Relaxed structures from a DFT study of the aqueous equilibrium [Cu(H2O)4]⁺ + Br⁻ ⇌ [CuBr(H2O)3] + H2O

They can include metastable forms and fragments. Learned potentials proposed many of the starting structures.

A dissolved species (1 Br, 1 Cu, 2 H and 1 O atoms, singlet), relaxed in B3LYP-D4 in a continuum of water:
5
pbc="F F F"
Cu -0.18 0.626 -0.613
Br -0.463 2.052 -2.354
O 0.013 -0.564 0.915
H -0.282 -1.48 0.77
H 0.911 -0.634 1.281

A dissolved species (1 Br, 1 Cu, 4 H and 2 O atoms, singlet), relaxed in B3LYP-D4 in a continuum of water:
8
pbc="F F F"
Cu -0.248 0.36 0.898
Br 0.069 0.758 3.155
O 1.375 -0.681 -0.251
O -1.354 0.42 -0.818
H 1.037 -1.378 -0.837
H 2.015 -1.131 0.322
H -0.832 0.569 -1.624
H -2.062 1.082 -0.845

A dissolved species (1 Br, 1 Cu, 6 H and 3 O atoms, singlet), relaxed in B3LYP-D4 in a continuum of water:
11
pbc="F F F"
Cu 0.653 -0.629 -0.095
Br 2.538 -2.042 0.003
O 0.34 1.16 1.221
O -1.438 -1.31 0.323
O -0.065 0.492 -1.87
H -1.812 -0.801 1.06
H 0.609 1.083 -2.242
H 0.433 1.985 0.718
H -0.809 1.076 -1.653
H -1.469 -2.232 0.624
H 1.021 1.218 1.91

A dissolved species (1 Br, 1 Cu, 4 H and 2 O atoms, singlet), relaxed in B3LYP-D4 in a continuum of water:
8
pbc="F F F"
Cu -0.402 0.867 -0.377
Br -0.942 3.109 -0.198
O -0.551 -0.984 -1.214
O 1.243 0.082 0.948
H 1.038 -0.798 1.306
H -0.337 -1.712 -0.607
H -1.419 -1.207 -1.587
H 1.371 0.642 1.73

A dissolved species with 12 outer waters (1 Br, 1 Cu, 28 H and 14 O atoms, singlet), relaxed in B3LYP-D4 in a continuum of water:
44
pbc="F F F"
Cu -1.153 0.639 -0.751
Br -2.084 2.279 -2.127
O -1.319 -1.446 -1.6
O -0.26 -0.046 0.906
H -0.573 -0.97 1.089
H -1.355 -2.031 -0.807
H -2.198 -1.446 -2.043
H -0.429 0.527 1.699
O 2.21 -0.751 -0.203
H 1.905 -0.946 -1.119
H 1.399 -0.43 0.251
O 2.778 1.923 -1.096
H 2.708 1.024 -0.71
H 2.198 1.876 -1.893
O -3.622 -0.804 -2.967
H -4.474 -0.942 -2.525
H -3.424 0.141 -2.828
O -0.875 3.754 0.885
H 0.108 3.786 0.746
H -1.234 3.372 0.064
O -0.651 1.831 2.777
H -1.379 1.805 3.416
H -0.864 2.56 2.132
O -0.92 -2.641 0.829
H -1.474 -3.179 1.441
H -0.014 -3.034 0.83
O 1.745 -3.344 0.741
H 1.977 -3.968 0.036
H 2.026 -2.461 0.402
O 1.118 -1.176 -2.731
H 0.2 -1.388 -2.426
H 1.375 -1.886 -3.337
O 1.845 3.742 0.749
H 1.998 3.309 1.619
H 2.167 3.089 0.08
O -2.576 -4.072 2.512
H -2.341 -3.987 3.449
H -2.564 -5.028 2.345
O 1.128 1.54 -3.311
H 0.228 1.825 -3.066
H 1.108 0.56 -3.21
O 1.987 2.504 3.267
H 1.053 2.194 3.216
H 2.52 1.695 3.266

A dissolved species with 12 outer waters (1 Br, 1 Cu, 30 H and 15 O atoms, singlet), relaxed in B3LYP-D4 in a continuum of water:
47
pbc="F F F"
Cu 0.091 -0.385 -0.083
Br 1.693 -1.942 0.799
O 0.411 1.742 0.71
O -2.019 -0.447 -0.136
O 0.475 0.419 -2.165
H -2.398 -0.004 0.664
H 1.143 1.121 -1.986
H -0.418 2.263 0.559
H -0.374 0.877 -2.357
H -2.371 -1.377 -0.146
H 1.083 2.093 0.084
O 1.249 0.694 3.032
H 1.391 -0.219 2.718
H 0.94 1.165 2.213
O -2.115 1.411 -2.102
H -2.262 0.649 -1.489
H -2.809 1.356 -2.776
O 3.9 1.525 2.78
H 3.923 2.493 2.819
H 2.962 1.285 2.969
O -2.853 -3.002 -0.252
H -1.992 -3.487 -0.36
H -3.226 -3.327 0.581
O -0.176 -3.828 -3.363
H -1.041 -3.608 -3.739
H 0.378 -3.016 -3.502
O -0.448 -4.188 -0.661
H 0.198 -3.58 -0.251
H -0.327 -4.065 -1.637
O 1.427 -1.648 -3.645
H 1.531 -1.354 -4.562
H 1.064 -0.864 -3.16
O 4 0.532 0.194
H 3.419 -0.249 0.285
H 4.023 0.916 1.105
O 2.357 2.165 -1.195
H 2.805 2.948 -1.546
H 3.05 1.617 -0.736
O -1.99 2.972 0.269
H -2.442 2.357 0.889
H -2.141 2.58 -0.617
O -1.292 0.64 4.131
H -1.353 1.361 4.777
H -0.357 0.662 3.811
O -2.921 0.988 1.99
H -3.837 0.884 2.29
H -2.352 0.877 2.798
